Relaxed surfaces of Ti4Sn4Fe3Pd4 (P-43m)

Miller indices refer to the conventional cell with roughly a = 6.3 Å. A slab's termination, or an adsorbate's site, needn't be the most stable one. Unless it was free, the lattice is the bulk crystal's, which may come from another functional.

A (110) slab (9 Fe, 12 Pd, 12 Sn and 12 Ti atoms, net moment 3.1 μB), relaxed in r2SCAN with the first 15 atoms held:
45
Lattice="6.285 0 0 0 8.8781 0 0 0 25.8231" pbc="T T F"
Ti 1.58 0 11.804
Sn 4.734 0 11.84
Pd 0 2.22 11.815
Fe 3.143 2.22 11.815
Ti 1.58 4.439 11.825
Sn 4.734 4.439 11.789
Pd 0 6.659 11.815
Fe 3.143 6.659 11.815
Pd 3.143 0 14.034
Sn 1.551 2.194 14.034
Ti 4.705 2.23 14.034
Fe 0 4.439 14.034
Pd 3.143 4.439 14.034
Ti 4.705 6.648 14.034
Sn 1.551 6.684 14.034
Sn 4.652 0 7.19
Sn 4.696 4.439 7.204
Pd 0.021 2.213 7.432
Fe 3.152 2.246 7.397
Fe 3.152 6.632 7.397
Pd 0.021 6.665 7.432
Ti 1.555 0 7.479
Ti 1.581 4.439 7.488
Fe 6.241 0 9.531
Pd 3.166 0 9.596
Sn 1.544 2.233 9.617
Ti 4.702 2.223 9.56
Pd 3.145 4.439 9.575
Sn 1.544 6.645 9.617
Ti 4.702 6.655 9.56
Sn 4.775 0 16.145
Ti 1.607 0 16.29
Pd 0.022 2.215 16.276
Fe 3.129 2.222 16.306
Ti 1.561 4.439 16.28
Sn 4.754 4.439 16.261
Pd 0.022 6.663 16.276
Fe 3.129 6.656 16.306
Pd 3.272 0 18.34
Fe 0.052 0 18.398
Ti 4.651 2.228 18.367
Pd 3.133 4.439 18.359
Ti 4.651 6.65 18.367
Sn 1.547 2.211 18.625
Sn 1.547 6.667 18.625

A (100) slab (12 Fe, 16 Pd, 16 Sn and 16 Ti atoms, net moment 7.2 μB), relaxed in r2SCAN:
60
Lattice="6.285 0 0 0 12.5556 0 0 0 27.2556" pbc="T T F"
Fe 3 9.654 7.474
Pd 0.163 9.38 7.564
Pd 3.055 12.476 7.595
Sn 1.479 1.71 8.75
Sn 4.688 4.671 8.801
Sn 1.693 7.641 8.798
Ti 4.717 7.805 8.945
Sn 4.807 10.991 8.872
Ti 4.641 1.643 8.963
Ti 1.557 4.64 8.995
Ti 1.576 11.012 9.035
Fe 3.164 0.137 10.469
Pd 6.255 0.11 10.452
Fe 0.01 3.208 10.464
Pd 0.003 6.237 10.467
Fe 3.182 6.192 10.466
Fe 6.279 9.276 10.472
Pd 3.172 9.375 10.489
Pd 3.126 3.13 10.57
Ti 1.584 7.838 12.01
Sn 1.538 11.009 12.029
Ti 4.706 10.986 11.988
Ti 1.57 1.576 12.055
Sn 4.749 1.584 12.143
Sn 1.545 4.739 12.13
Ti 4.711 4.694 12.081
Sn 4.733 7.777 12.085
Fe 3.155 9.431 13.573
Pd 6.273 9.425 13.576
Pd 3.134 12.542 13.595
Pd 0.012 3.148 13.679
Fe 3.13 3.153 13.683
Pd 3.151 6.264 13.661
Sn 1.536 7.862 15.113
Sn 4.74 11.017 15.126
Sn 1.552 1.5 15.171
Ti 4.701 1.56 15.246
Sn 4.747 4.732 15.227
Ti 4.715 7.854 15.2
Ti 1.574 10.971 15.175
Ti 1.579 4.709 15.268
Pd 3.159 9.408 16.686
Fe 0.006 2.998 16.783
Pd 3.113 3.097 16.766
Pd 0.03 6.388 16.803
Fe 3.121 6.414 16.786
Fe 6.275 9.486 16.792
Fe 3.103 12.47 16.789
Pd 6.282 12.514 16.789
Ti 4.709 4.734 18.22
Ti 1.568 1.527 18.31
Ti 1.644 7.921 18.292
Ti 4.728 10.917 18.261
Sn 1.478 4.713 18.384
Sn 4.592 1.364 18.457
Sn 4.806 7.988 18.505
Sn 1.597 10.948 18.455
Pd 6.122 3.103 19.691
Pd 3.23 6.199 19.66
Fe 3.286 3.376 19.782

A (210) slab (12 Fe, 16 Pd, 16 Sn and 16 Ti atoms, net moment 5.5 μB), relaxed in r2SCAN with the first 22 atoms held:
60
Lattice="6.285 0 0 0 14.0375 0 0 0 26.64" pbc="T T F"
Pd 3.143 2.808 11.561
Pd 0 9.826 11.561
Fe 3.143 9.826 11.561
Sn 1.551 4.889 12.255
Ti 4.705 4.923 12.266
Ti 1.58 11.935 12.253
Sn 4.734 11.924 12.287
Pd 0 0 12.965
Fe 3.143 0 12.965
Fe 0 7.019 12.965
Pd 3.143 7.019 12.965
Sn 4.734 2.114 13.643
Ti 1.58 2.102 13.677
Sn 1.551 9.149 13.675
Ti 4.705 9.114 13.664
Pd 0 4.211 14.369
Fe 3.143 4.211 14.369
Pd 3.143 11.23 14.369
Ti 1.58 6.32 15.061
Sn 4.734 6.309 15.095
Sn 1.551 13.311 15.063
Ti 4.705 13.346 15.074
Pd 6.122 11.392 7.532
Fe 3.207 11.2 7.557
Sn 4.588 13.514 7.842
Ti 1.543 13.333 8.186
Pd 0.014 1.404 8.81
Fe 3.105 1.468 8.792
Pd 3.123 8.495 8.897
Sn 4.68 3.577 9.317
Sn 1.475 10.493 9.409
Ti 1.582 3.476 9.546
Ti 4.643 10.549 9.511
Fe 3.134 5.675 10.051
Fe 6.245 12.693 10.142
Pd 0.065 5.568 10.192
Pd 3.126 12.66 10.172
Ti 4.688 0.714 10.824
Sn 4.771 7.692 10.803
Sn 1.524 0.74 10.901
Ti 1.568 7.696 10.871
Pd 3.134 1.403 15.736
Fe 0.024 1.412 15.848
Pd 0.016 8.429 15.79
Fe 3.117 8.419 15.826
Ti 4.641 3.51 16.45
Sn 4.775 10.577 16.351
Ti 1.59 10.535 16.492
Sn 1.517 3.523 16.615
Pd 3.13 5.683 17.085
Pd 0.004 12.67 17.157
Fe 3.153 12.732 17.181
Ti 1.568 0.683 17.808
Ti 4.631 7.785 17.779
Sn 4.708 0.812 17.967
Sn 1.523 7.74 18.038
Pd 3.269 9.925 18.425
Fe 0.022 9.987 18.531
Ti 4.658 12.057 19.084
Sn 1.61 12.018 19.349

A (111) slab (9 Fe, 12 Pd, 12 Sn and 12 Ti atoms, net moment 2.9 μB), relaxed in r2SCAN with the first 19 atoms held:
45
Lattice="8.8781 0 0 4.4391 7.6946 0 0 0 25.5605" pbc="T T F"
Ti 2.209 1.282 10.957
Ti 6.669 1.282 10.957
Ti 4.439 5.15 10.959
Ti 8.878 5.138 10.976
Fe 8.878 2.573 11.869
Fe 6.659 6.42 11.869
Fe 11.098 6.42 11.869
Sn 4.439 0.04 12.766
Sn 8.878 0.01 12.807
Sn 2.245 3.84 12.764
Sn 6.633 3.84 12.764
Pd 2.22 1.292 13.682
Pd 6.659 1.292 13.682
Pd 4.439 5.14 13.682
Pd 8.878 5.14 13.682
Ti 4.439 2.577 14.602
Ti 8.878 2.589 14.585
Ti 6.669 6.416 14.583
Ti 11.087 6.416 14.583
Ti 8.878 0.021 7.691
Fe 2.191 1.252 8.447
Fe 6.687 1.252 8.447
Fe 4.439 5.132 8.441
Sn 8.878 2.652 9.04
Sn 6.719 6.358 9.01
Sn 11.037 6.358 9.01
Sn 4.439 2.558 9.132
Pd 2.223 3.844 10.041
Pd 6.655 3.844 10.041
Pd 8.878 7.689 10.038
Pd 8.878 0.013 10.136
Fe 4.439 0.058 15.519
Fe 2.27 3.829 15.509
Fe 6.608 3.829 15.509
Sn 8.878 5.143 16.414
Sn 2.113 1.237 16.458
Sn 6.766 1.237 16.458
Sn 4.439 5.286 16.473
Pd 4.439 2.596 17.24
Pd 6.763 6.383 17.249
Pd 10.993 6.383 17.249
Pd 8.878 2.698 17.257
Ti 4.439 0.099 17.966
Ti 2.272 3.831 17.966
Ti 6.606 3.831 17.966
